Relaxed surfaces of HoGa2 (P6/mmm)

Miller indices refer to the conventional cell with roughly a = 4.2 Å, c = 4.0 Å. A slab's termination, or an adsorbate's site, needn't be the most stable one. Unless it was free, the lattice is the bulk crystal's, which may come from another functional.

A (10-11) slab (12 Ga and 6 Ho atoms), relaxed in r2SCAN with the first 6 atoms held:
18
Lattice="4.1598 0 0 2.0799 5.4414 0 0 0 29.7396" pbc="T T F"
Ga 4.16 1.405 13.07
Ho 2.08 3.728 13.52
Ga 2.08 0.61 13.97
Ga 4.16 4.461 15.77
Ho 4.16 1.343 16.22
Ga 2.08 3.666 16.67
Ga 2.08 1.061 7.752
Ho 4.16 3.076 8.183
Ga 2.08 5.399 8.445
Ga 2.08 3.792 10.329
Ho 2.08 0.631 10.844
Ga 4.16 3.023 11.306
Ga 2.08 2.047 18.434
Ho 4.16 4.439 18.896
Ga 4.16 1.279 19.411
Ga 2.08 5.113 21.295
Ho 2.08 1.994 21.557
Ga 4.16 4.009 21.988

A (11-22) slab (40 Ga and 20 Ho atoms), relaxed in r2SCAN with the first 30 atoms held:
60
Lattice="5.8254 0 0 0 14.41 0 0 0 29.9006" pbc="T T F"
Ga 1.427 2.402 12.038
Ho 4.34 3.602 12.038
Ga 1.427 4.803 12.038
Ga 1.427 9.607 12.038
Ho 4.34 10.807 12.038
Ga 1.427 12.008 12.038
Ho 2.855 0 13.494
Ga 5.768 1.201 13.494
Ga 5.768 6.004 13.494
Ho 2.855 7.205 13.494
Ga 5.768 8.406 13.494
Ga 5.768 13.209 13.494
Ga 4.282 2.402 14.95
Ho 1.37 3.602 14.95
Ga 4.282 4.803 14.95
Ga 4.282 9.607 14.95
Ho 1.37 10.807 14.95
Ga 4.282 12.008 14.95
Ho 5.71 0 16.406
Ga 2.797 1.201 16.406
Ga 2.797 6.004 16.406
Ho 5.71 7.205 16.406
Ga 2.797 8.406 16.406
Ga 2.797 13.209 16.406
Ga 1.312 2.402 17.862
Ho 4.225 3.602 17.862
Ga 1.312 4.803 17.862
Ga 1.312 9.607 17.862
Ho 4.225 10.807 17.862
Ga 1.312 12.008 17.862
Ho 3.018 0 7.841
Ga 0.352 1.222 7.782
Ga 0.352 13.188 7.782
Ga 4.406 2.445 8.998
Ga 4.406 11.965 8.998
Ho 1.476 3.546 9.175
Ga 4.672 4.871 9.182
Ga 4.672 9.539 9.182
Ho 1.476 10.864 9.175
Ga 2.928 5.987 10.511
Ga 2.928 8.423 10.511
Ga 2.967 1.225 10.613
Ho 5.807 7.205 10.561
Ga 2.967 13.185 10.613
Ho 5.789 0 10.664
Ho 2.775 0 19.237
Ga 5.597 1.225 19.287
Ho 2.758 7.205 19.339
Ga 5.597 13.185 19.287
Ga 5.637 5.987 19.39
Ga 5.637 8.423 19.39
Ho 1.263 3.546 20.726
Ga 3.893 4.871 20.719
Ga 3.893 9.539 20.719
Ho 1.263 10.864 20.726
Ga 4.159 2.445 20.902
Ga 4.159 11.965 20.902
Ho 5.547 0 22.06
Ga 2.387 1.222 22.118
Ga 2.387 13.188 22.118

A (0001) slab (8 Ga and 4 Ho atoms), relaxed in r2SCAN with the first 6 atoms held:
12
Lattice="4.1598 0 0 -2.0799 3.6025 0 0 0 29.6135" pbc="T T F"
Ho 0 0 11.748
Ga 2.08 1.201 13.787
Ga 0 2.402 13.787
Ho 0 0 15.826
Ga 2.08 1.201 17.865
Ga 0 2.402 17.865
Ho 0 0 7.889
Ga 2.08 1.201 9.684
Ga 0 2.402 9.684
Ho 0 0 19.942
Ga 2.08 1.201 21.681
Ga 0 2.402 21.681

A (11-21) slab (36 Ga and 18 Ho atoms), relaxed in r2SCAN with the first 26 atoms held:
54
Lattice="5.8254 0 0 -2.7394 11.3241 0 0 0 32.0156" pbc="T T F"
Ho 1.485 3.415 12.302
Ho 0.116 9.077 12.302
Ga 1.427 0.405 13.229
Ga 4.398 4.179 13.229
Ga 0.058 6.067 13.229
Ga 3.028 9.842 13.229
Ho 4.34 1.169 14.155
Ho 2.97 6.831 14.155
Ga 1.427 1.933 15.081
Ga 2.913 3.82 15.081
Ga 0.058 7.595 15.081
Ga 1.543 9.482 15.081
Ho 0 4.584 16.008
Ho -1.37 10.246 16.008
Ga -0.058 1.574 16.934
Ga 2.913 5.348 16.934
Ga -1.427 7.236 16.934
Ga 1.543 11.01 16.934
Ho 2.855 2.338 17.861
Ho 1.485 8 17.861
Ga -0.058 3.102 18.787
Ga 1.427 4.989 18.787
Ga -1.427 8.764 18.787
Ga 0.058 10.651 18.787
Ho 5.71 0.091 19.713
Ho 4.34 5.753 19.713
Ga 2.432 10.295 7.849
Ga 0.882 0.882 7.858
Ho 3.184 2.324 8.729
Ho 1.387 7.823 8.785
Ga -1.502 8.595 9.156
Ga 0.098 10.614 9.22
Ga 0.242 2.934 9.416
Ga 1.766 4.853 9.396
Ho -1.371 5.684 10.439
Ho 5.778 0.01 10.654
Ga 2.944 0.694 11.34
Ga 1.532 6.384 11.344
Ga 3.08 8.303 11.325
Ga 4.47 2.645 11.362
Ga 2.746 0.865 20.691
Ga 4.293 2.784 20.672
Ga 1.355 6.524 20.654
Ga 2.881 8.474 20.676
Ho 0.047 9.159 21.361
Ho 1.371 3.484 21.577
Ga 4.06 4.315 22.619
Ga -0.242 6.234 22.599
Ga 2.988 9.879 22.796
Ga 1.502 0.573 22.86
Ho 4.439 1.346 23.231
Ho 2.641 6.844 23.286
Ga -0.882 8.287 24.158
Ga 0.654 10.197 24.167
